Relaxed structures: P63mc PbI2(0001) [4H polytype] on P-3m1 BaMg2Sb2(0001)

1 cell of PbI2(0001) on 1 of BaMg2Sb2(0001), with [1-210] along [11-20]; the film is strained by +4.5% and +4.5% in the plane and −5.1% along its normal. The learned potential PET-MAD placed the film on the substrate, for up to three pairs of terminations. DFT then relaxed up to 6 Å on each side of the interface, with the rest of the substrate held and the rest of the film rigid, and the same atoms of each slab alone.

The interface (3 Ba, 8 I, 6 Mg, 4 Pb and 6 Sb atoms), relaxed in r2SCAN+rVV10:
27
Lattice="4.7759 0 0 -2.3879 4.136 0 0 0 64" pbc="T T F"
Mg 2.384 1.381 7.652
Sb -0.002 2.758 8.185
Ba 0.001 0.003 10.489
Sb 2.388 1.379 12.672
Mg 0 2.757 13.549
Mg 2.388 1.379 15.567
Sb 0 2.757 16.445
Ba 0 0 18.633
Sb 2.388 1.379 20.821
Mg 0 2.757 21.698
Mg 2.388 1.379 23.716
Sb 0 2.757 24.594
Ba 2.387 4.135 26.787
Sb 2.383 1.379 29.042
Mg -0.004 2.757 29.645
I -0.027 2.765 32.711
Pb 4.752 0.006 34.483
I 2.362 1.386 36.224
I -0.023 2.759 39.413
Pb 2.366 1.379 41.177
I 4.754 0.002 42.932
I -0.023 2.76 46.116
Pb 4.753 0.001 47.877
I 2.366 1.38 49.635
I -0.017 2.757 52.868
Pb 2.374 1.378 54.622
I 2.372 4.134 56.391

The strained slab of P63mc PbI2(0001) [4H polytype] alone (8 I and 4 Pb atoms), relaxed in r2SCAN+rVV10:
12
Lattice="4.7759 0 0 -2.3879 4.136 0 0 0 38.4" pbc="T T F"
I -0.051 2.739 7.338
Pb 2.34 4.116 9.104
I 2.343 1.359 10.857
I -0.024 2.759 14.083
Pb 2.365 1.379 15.847
I 4.753 0.002 17.603
I -0.024 2.76 20.787
Pb 4.752 0.001 22.547
I 2.364 1.38 24.305
I -0.019 2.757 27.539
Pb 2.373 1.378 29.292
I 2.37 4.135 31.062
